Relaxed structures: amorphous Si69La24Ca7 oxide

A learned potential made each cell by melting and quenching, and DFT then relaxed it at 0 K.

A cell of the glass, with its volume free (Ca3La8O63Si24), relaxed in r2SCAN+rVV10:
98
Lattice="11.1723 0 0 0 11.1723 0 0 0 11.1723" pbc="T T T"
O 7.608 4.269 0.028
Si 2.631 1.238 0.088
O 0.146 9.771 0.072
O 0.197 7.273 0.254
La 9.444 5.696 0.6
O 8.434 8.044 0.588
Si 1.839 4.117 0.78
O 2.288 2.538 0.962
O 3.205 0.096 1.072
O 10.83 0.996 1.104
Ca 6.655 9.454 1.147
La 5.463 3.867 1.443
O 3.141 4.915 1.396
O 0.455 4.448 1.502
O 5.49 7.616 1.536
O 5.099 1.743 2.042
O 2.509 7.194 2.099
Si 4.198 0.424 2.341
La 0.591 8.507 2.348
O 7.07 5.685 2.358
O 8.645 1.084 2.547
O 9.191 4.219 2.546
Si 10.213 0.763 2.61
O 5.286 10.501 2.705
Si 5.885 6.758 2.792
Si 2.994 5.921 2.997
O 10.198 6.837 3.004
O 7.779 9.758 3.096
O 10.716 10.473 3.107
O 4.671 5.719 3.165
Si 7.875 4.622 3.366
O 3.207 0.723 3.617
O 6.867 3.408 3.568
O 10.924 1.757 3.713
La 6.938 0.907 3.847
La 11.129 4.024 3.758
O 2.202 4.687 3.811
O 6.466 7.56 4.066
Si 7.409 8.847 4.308
Si 9.614 6.7 4.492
O 2.864 6.826 4.537
O 1.677 9.237 4.514
O 8.376 5.604 4.591
O 8.895 8.194 4.949
Si 3.578 1.175 5.124
O 4.644 2.42 5.122
Si 2.685 8.252 5.257
La 0.324 0.024 5.392
O 6.623 9.764 5.42
O 10.708 6.208 5.545
O 4.2 8.707 5.549
O 4.534 0.06 5.854
O 2.238 1.599 5.869
O 9.207 10.621 5.913
La 2.581 5.157 6.248
Si 5.179 9.789 6.189
O 6.82 2.679 6.47
Si 5.222 3.013 6.543
Si 9.276 9.157 6.503
O 9.2 3.951 6.715
O 4.668 4.488 6.727
O 2.083 7.761 6.755
O 10.86 8.837 6.86
O 11 1.24 7.413
O 8.296 8.302 7.379
O 1.78 10.347 7.371
Si 8.021 3.208 7.455
Si 1.181 8.891 7.582
La 9.166 6.109 7.713
O 5.41 9.522 7.744
O 4.655 2.066 7.795
O 1.337 4.07 7.815
Ca 1.993 1.4 8.081
O 8.538 1.966 8.36
O 7.299 4.35 8.442
Si 10.092 1.61 8.666
O 1.125 8.373 9.126
Si 0.534 4.202 9.217
Si 5.078 1.675 9.329
Si 5.69 9.754 9.325
O 10.624 5.381 9.385
O 5.729 0.224 9.504
O 10.901 2.792 9.49
O 9.765 8.454 9.542
O 7.957 6.611 9.665
O 10.027 0.38 9.76
O 7.205 9.325 9.823
Si 6.602 4.395 9.946
O 3.598 1.64 10.021
O 5.936 2.817 10.037
Si 8.259 8.114 10.156
O 1.725 4.366 10.347
Si 0.006 8.39 10.314
O 4.683 9.024 10.3
O 1.389 0.678 10.374
O 5.329 5.279 10.396
Si 11.099 0.185 10.933
Ca 4.005 7.065 11.15

A cell of the glass, with its volume free (Ca2La8O62Si24), relaxed in r2SCAN+rVV10:
96
Lattice="11.0577 0 0 0 11.0577 0 0 0 11.0577" pbc="T T T"
La 9.209 3.779 0.112
Si 1.865 4.5 0.144
O 0.841 9.771 0.245
O 6.692 3.429 0.327
O 0.503 1.384 0.45
O 2.58 3.078 0.509
La 8.14 9.817 0.55
O 8.721 6.059 0.826
O 6.057 8.583 1.109
O 2.787 0.565 1.28
Si 1.854 1.875 1.261
O 1.318 5.064 1.6
O 1.065 7.596 1.711
Si 0.446 9.082 1.674
O 3.574 9.287 1.727
O 9.94 9.046 1.994
O 8.597 3.048 2.251
Si 2.795 10.447 2.432
Ca 6.261 3.906 2.461
Si 1.466 6.317 2.605
Si 6.047 7.902 2.572
O 7.813 0.425 2.689
O 1.389 2.285 2.736
O 6.656 6.42 2.718
O 1.241 9.985 2.825
O 4.866 2.22 2.985
La 8.974 6.985 3.134
O 2.95 6.361 3.24
O 7.287 8.924 3.221
Si 8.366 1.921 3.352
O 4.915 8.06 3.74
O 3.283 0.113 3.813
O 0.391 6.322 3.847
Si 7.203 10.451 3.798
Si 4.628 1.082 4.012
O 9.739 1.385 4.019
O 5.695 10.871 4.159
Si 1.375 2.739 4.266
O 7.278 2.381 4.437
Si 3.695 7.208 4.414
O 0.292 3.888 4.49
O 9.213 5.465 4.734
O 2.818 3.237 4.794
Si 10.771 5.302 5.032
O 0.88 1.524 5.231
O 2.803 8.279 5.193
O 9.948 8.477 5.245
O 8.001 10.432 5.179
Ca 1.03 9.656 5.25
Si 10.333 1.368 5.519
O 4.349 6.167 5.481
O 4.491 1.465 5.65
Si 9.191 9.665 5.991
O 10.271 10.901 6.113
Si 3.559 2.748 6.175
La 4.392 9.818 6.374
O 9.72 2.434 6.529
O 4.793 3.81 6.493
O 0.147 5.522 6.574
O 2.384 10.857 6.644
La 7.053 2.099 6.82
Si 4.559 5.379 6.877
O 6.2 10.908 7.198
O 2.537 2.665 7.374
O 8.522 9.157 7.39
O 5.869 5.922 7.652
O 0.726 9.28 7.724
O 6.125 8.514 7.835
La 0.465 3.483 7.948
O 3.288 5.535 7.875
Si 7.198 9.968 8.111
Si 1.926 10.294 8.093
O 8.295 0.412 8.162
La 10.669 7.389 8.236
Si 5.922 7.158 8.726
O 3.338 9.737 8.674
O 6.455 2.488 8.926
O 1.355 0.337 9.215
O 9.824 2.399 9.245
O 1.638 7.089 9.19
Si 3.051 6.39 9.276
Si 8.996 1.052 9.44
O 9.275 5.592 9.378
O 4.435 7.286 9.437
O 6.926 9.907 9.713
O 6.989 6.852 9.878
O 9.946 10.934 10.115
O 0.617 4.234 10.232
O 9.266 8.111 10.234
Si 8.551 6.664 10.368
Si 0.448 0.079 10.522
Si 6.435 2.098 10.499
O 3.052 5.402 10.579
O 7.994 1.314 10.718
La 4.526 9.943 10.725
O 5.409 0.959 10.968

A cell of the glass, with its volume free (Ca3La8O63Si24), relaxed in r2SCAN+rVV10:
98
Lattice="11.1716 0 0 0 11.1716 0 0 0 11.1716" pbc="T T T"
O 10.02 1.626 0.171
O 2.825 9.843 0.217
O 2.374 6.305 0.349
O 7.873 6.562 0.505
O 0.063 9.881 0.567
Si 8.094 4.938 0.837
O 4.895 8.163 0.877
Si 3.512 2.436 1.048
O 2.802 3.948 0.999
O 6.903 3.949 1.04
O 7.846 0.205 1.125
Si 9.128 1.103 1.407
Si 3.758 9.238 1.392
O 2.379 1.41 1.612
La 6.938 9.388 1.674
Si 10.621 9.907 2.03
O 9.207 4.937 2.071
O 4.625 2.442 2.231
O 4.657 10.305 2.23
O 8.727 2.383 2.415
O 2.708 8.39 2.383
O 9.445 8.84 2.352
O 10.112 0.247 2.453
La 2.994 5.847 2.733
Si 9.579 3.615 2.984
O 11.145 3.412 3.078
O 0.626 9.798 3.175
La 6.235 3.269 3.504
O 5.293 5.535 3.505
O 7.216 7.415 3.522
O 1.079 7.059 3.56
La 3.525 0.789 3.663
O 2.461 3.924 3.791
La 9.615 7.053 3.848
Si 1.621 8.62 3.764
O 6.583 1.065 4.017
Si 1.162 3.119 4.214
O 1.347 1.535 4.442
O 8.856 4.1 4.398
Si 6.029 6.71 4.353
O 2.867 9.547 4.507
O 4.811 7.781 4.726
Ca 10.779 0.186 4.844
O 5.224 10.399 5.13
O 7.888 10.217 5.168
Si 6.623 0.086 5.257
O 4.37 2.269 5.312
Si 4.219 9.163 5.321
O 0.729 8.683 5.351
O 0.521 3.798 5.547
O 9.519 1.803 5.578
Si 8.848 3.193 5.822
O 6.577 6.055 5.773
O 9.099 8.009 5.753
O 11.025 6.258 6.121
O 7.258 3.123 6.215
Si 8.585 9.364 6.367
O 4.528 4.611 6.481
Si 0.733 7.587 6.524
Si 4.129 3.046 6.686
Si 11.063 4.728 6.656
O 6.719 0.646 6.769
O 2.235 7.035 6.854
O 3.801 9.132 6.88
O 9.933 10.247 6.881
O 9.559 4.15 6.959
Si 5.692 5.579 7.086
O 2.658 2.936 7.374
Si 6.762 2.105 7.454
O 4.878 6.945 7.525
Si 3.472 7.741 7.646
O 7.616 9.18 7.67
O 5.212 2.504 7.822
O 0.156 8.229 7.919
O 0.669 4.653 8.046
Si 10.743 9.756 8.241
O 6.338 5.139 8.473
Si 1.757 3.539 8.588
O 7.633 2.267 8.772
O 0.773 10.557 8.867
O 8.385 7.2 9.181
O 3.281 7.876 9.216
Si 8.136 8.854 9.186
O 0.868 2.458 9.359
O 9.572 9.573 9.365
Ca 9.709 2.829 9.46
O 2.696 4.484 9.494
La 5.546 7.135 10.015
Ca 5.824 3.319 10.056
O 7.071 9.074 10.352
O 8.942 4.785 10.544
Si 9.081 6.475 10.453
La 1.298 8.146 10.553
O 3.997 2.12 10.742
La 1.304 0.625 10.845
O 10.514 6.95 10.834
Si 3.128 5.001 10.949
O 4.721 5.214 10.904

A cell of the glass, with its volume free (Ca2La10O67Si25), relaxed in r2SCAN+rVV10:
104
Lattice="11.1794 0 0 0 11.1794 0 0 0 11.1794" pbc="T T T"
O 10.119 2.29 0.144
O 8.006 0.973 0.267
O 1.386 1.321 0.258
Si 6.603 5.079 0.271
O 6.202 6.684 0.312
O 4.697 8.93 0.456
Si 6.547 0.408 0.737
O 0.824 3.905 0.686
Si 9.4 1.131 1.08
O 3.382 4.569 1.135
O 10.246 10.967 1.052
La 9.405 4.49 1.349
O 6.967 10.078 1.295
O 3.43 1.005 1.593
O 6.78 4.752 1.824
O 10.931 6.196 1.839
O 3.395 7.091 1.781
Si 4.05 8.537 1.928
O 6.03 1.311 1.966
O 9.054 1.815 2.533
O 0.688 8.529 2.609
La 1.047 10.734 2.59
Si 4.594 1.491 2.695
Si 6.868 9.265 2.676
O 3.257 9.7 2.669
O 8.109 8.227 2.823
O 5.495 8.356 2.829
O 0.343 2.025 3.038
La 4.981 5.609 3.039
O 4.323 3.052 3.073
La 1.956 3.67 3.053
Si 0.19 7.103 3.103
O 8.96 4.601 3.603
Si 10.147 1.554 3.765
O 1.328 6.141 3.824
O 6.872 10.323 3.905
O 4.532 0.717 4.096
O 10.298 11.173 4.103
O 10.195 7.333 4.239
Si 8.642 7.718 4.282
O 6.361 4.343 4.669
Si 7.874 4.905 4.729
O 3.317 4.932 4.755
O 7.664 6.547 4.804
O 3.406 7.519 4.905
O 2.36 2.346 5.001
O 9.815 2.404 5.101
Si 2.424 6.27 5.091
La 3.902 9.767 5.13
O 1.668 10.904 5.17
O 8.466 8.976 5.312
Si 7.324 10.165 5.467
La 4.697 2.828 5.601
Si 2.14 1.071 5.951
O 8.21 0.237 6.067
O 8.48 4.433 6.226
O 6.009 10.008 6.342
Si 9.579 3.252 6.438
O 1.43 6.167 6.376
La 10.523 10.153 6.396
O 3.523 0.71 6.759
O 0.96 8.65 6.884
O 1.015 1.496 7.093
O 6.312 1.837 7.114
O 10.946 3.789 7.083
Si 7.728 1.136 7.382
O 2.368 3.773 7.515
O 3.684 6.218 7.488
Si 0.834 7.163 7.522
O 8.866 2.308 7.579
O 6.055 7.375 7.586
O 3.865 8.991 7.72
Si 0.977 2.977 7.797
O 4.941 4.016 7.838
O 10.476 6.713 7.814
O 8.438 8.945 7.889
Si 4.466 7.528 8.032
Si 3.546 4.727 8.134
Si 7.388 7.885 8.398
Ca 7.111 4.193 8.49
La 5.107 11.126 8.52
O 10.867 10.551 8.589
O 7.577 0.249 8.688
Ca 1.76 9.649 8.838
O 8.158 6.488 8.853
O 1.535 7.269 9.007
Si 9.797 6.636 9.317
O 0.708 2.826 9.376
O 3.096 4.845 9.725
O 4.439 7.301 9.657
O 6.679 8.633 9.769
La 9.194 10.095 9.969
O 3.047 11.039 10.096
O 10.477 5.452 10.187
O 9.966 7.971 10.207
O 3.598 2.444 10.552
O 5.448 4.269 10.632
O 5.545 0.402 10.71
O 7.911 4.618 10.664
Si 5.514 7.91 10.691
Si 3.872 3.997 10.912
Si 0.509 2.611 10.961
La 1.362 6.216 11.136
Si 3.014 1.052 11.161

A cell of the glass, with its volume free (Ca2La8O64Si25), relaxed in r2SCAN+rVV10:
99
Lattice="11.2868 0 0 0 11.2868 0 0 0 11.2868" pbc="T T T"
O 3.69 6.768 0.278
O 9.548 11.018 0.43
La 10.898 1.561 0.467
O 2.099 0.762 0.628
O 5.537 2.008 0.623
O 8.908 4.756 0.748
Si 5.174 7.269 0.853
O 7.727 9.374 1.006
La 0.716 7.032 1.126
O 10.097 8.417 1.245
Si 1.817 10.586 1.17
O 0.931 4.828 1.457
Si 9.222 9.778 1.455
O 4.899 8.718 1.555
O 5.801 6.265 1.928
Si 6.363 2.037 1.989
O 3.444 4.008 2.043
O 0.405 10.799 1.98
O 7.373 0.81 2.061
Si 8.801 3.892 2.15
O 9.71 2.582 2.211
O 7.197 3.472 2.318
O 2.671 9.832 2.277
Si 2.015 4.535 2.628
Si 4.133 9.378 2.788
O 9.465 10.264 3.039
O 2.373 6.176 3.112
O 5.361 2.035 3.307
O 9.197 4.931 3.331
O 4.881 10.703 3.277
La 5.242 4.706 3.461
Si 11.024 10.615 3.468
O 1.486 3.604 3.796
Ca 8.712 1.138 3.897
O 10.866 6.929 3.857
O 3.801 8.314 3.955
Si 4.864 0.74 4.218
O 0.439 9.374 4.219
O 11.008 0.691 4.268
Si 2.996 6.983 4.414
Si 9.894 5.749 4.505
O 3.485 1.109 4.899
Si 0.269 7.96 4.961
O 4.058 6.043 5.138
O 6.097 0.419 5.264
O 8.081 2.627 5.277
O 8.68 6.525 5.292
La 1.456 1.983 5.438
O 1.736 7.422 5.359
O 10.844 5.01 5.589
O 5.877 4.171 5.697
Si 7.081 3.261 6.31
O 10.582 7.999 6.251
O 2.103 4.437 6.515
Si 9.057 7.485 6.55
O 8.136 8.806 6.697
Si 0.588 4.815 6.85
Si 6.096 0.593 6.879
O 0.708 0.598 7.123
O 6.225 2.164 7.244
La 4.288 5.079 7.304
O 7.888 4.179 7.404
O 0.035 3.43 7.528
O 4.788 11.129 7.467
O 7.398 11.174 7.532
O 0.423 6.036 7.891
O 6.295 6.322 7.929
O 8.903 6.609 7.921
Si 8.34 9.916 7.895
O 9.852 10.443 7.861
Si 7.659 5.547 8.204
Si 10.992 0.229 8.274
O 3.753 7.035 8.773
O 1.005 8.409 8.872
Ca 5.53 8.412 8.87
O 10.265 1.54 8.973
O 2.957 10.145 9.021
Si 4.185 11.241 9.008
Si 11.081 2.973 9.053
Si 0.525 6.898 9.238
O 3.806 1.454 9.327
O 7.882 9.267 9.296
Si 1.55 9.712 9.645
O 0.457 10.896 9.597
O 10.091 4.034 9.775
O 3.788 4.666 9.775
O 7.771 5.133 9.806
O 5.323 10.553 9.932
O 1.002 2.743 10.083
Si 3.331 6.185 10.069
O 1.684 6.253 10.213
O 10.612 6.956 10.294
Si 8.677 3.98 10.57
O 8.274 2.467 10.838
O 6.067 7.468 10.816
La 8.39 7.497 10.938
La 7.183 0.174 11.006
La 3.336 2.741 11.106
O 1.655 9.42 11.279

A cell of the glass, with its volume free (Ca3La8O63Si24), relaxed in r2SCAN+rVV10:
98
Lattice="11.1538 0 0 0 11.1538 0 0 0 11.1538" pbc="T T T"
O 4.974 5.404 0.008
Ca 7.761 0.133 0.156
Si 5.513 3.998 0.509
O 10.87 6.189 0.575
La 0.46 2.514 0.741
O 7.119 4.122 0.694
O 4.147 7.761 0.775
Si 10.922 10.141 1.009
O 2.943 1.742 1.111
Si 8.223 2.989 1.161
La 3.485 10.629 1.162
O 1.684 7.631 1.283
O 10.535 8.631 1.413
O 1.073 10.919 1.423
O 9.595 11.002 1.613
Si 0.146 7.23 1.785
O 7.409 1.829 1.94
O 4.735 3.535 1.861
Si 3.197 2.936 2.143
O 9.367 3.767 2.091
Si 3.142 7.548 2.116
O 1.852 3.777 2.275
O 3.333 6.248 2.95
O 3.226 8.969 2.879
O 4.945 11.125 3.107
Si 9.62 0.27 3.215
O 0.034 6.689 3.228
O 10.107 1.791 3.418
O 3.511 2.4 3.667
Si 9.614 3.357 3.675
La 5.949 1.786 3.825
O 10.771 10.47 3.833
Ca 1.601 5.319 3.894
O 8.17 0.065 3.971
O 8.134 3.39 4.375
O 1.984 0.363 4.541
O 10.729 4.084 4.537
O 5.778 7.96 4.586
La 4.337 9.706 4.805
Si 2.809 1.723 4.995
Si 0.668 10.685 5.049
O 6.54 5.383 5.101
Si 6.573 6.957 5.503
O 8.184 7.253 5.649
O 1.185 9.225 5.575
Si 8.021 10.82 5.574
Si 7.39 4.112 5.692
O 4.13 1.211 5.765
O 2.09 2.905 5.832
O 9.134 9.67 5.764
O 1.391 6.426 5.947
O 6.522 10.502 6.022
O 11.143 0.536 6.113
O 6.269 3.003 6.095
O 8.546 0.95 6.432
Si 0.962 7.853 6.498
Si 9.05 8.259 6.529
La 0.225 4.359 6.775
O 8.47 4.476 6.823
O 10.524 7.73 6.873
O 5.974 7.141 7.048
Si 10.01 1.05 7.147
La 4.194 3.048 7.417
O 3.854 9.744 7.358
O 10.199 2.552 7.65
O 1.756 8.213 7.903
O 8.284 8.648 7.917
O 2.362 4.454 8.153
O 1.396 10.685 8.326
O 10.008 0.058 8.437
O 5.768 4.762 8.354
Si 2.609 9.591 8.365
La 5.916 10.065 8.366
Si 6.02 6.334 8.461
O 4.439 1.104 8.735
La 8.051 3.354 8.859
O 0.45 5.886 9.212
O 7.435 6.6 9.237
Si 0.221 0.029 9.342
O 6.939 1.159 9.302
O 5.011 7.296 9.368
Si 8.24 8.01 9.438
Si 1.879 5.042 9.564
O 9.717 7.474 9.873
O 2.967 9.396 9.925
O 0.605 1.391 10.003
Si 5.436 1.362 9.968
O 9.423 4.693 9.999
O 2.754 6.324 10.133
Si 10.286 5.964 10.241
Ca 1.129 8.027 10.191
O 7.505 9.198 10.218
O 5.278 2.899 10.479
O 10.94 10.048 10.494
O 1.599 3.996 10.688
Si 4.229 6.74 10.681
O 5.418 0.165 11.045
O 8.95 2.261 11.074
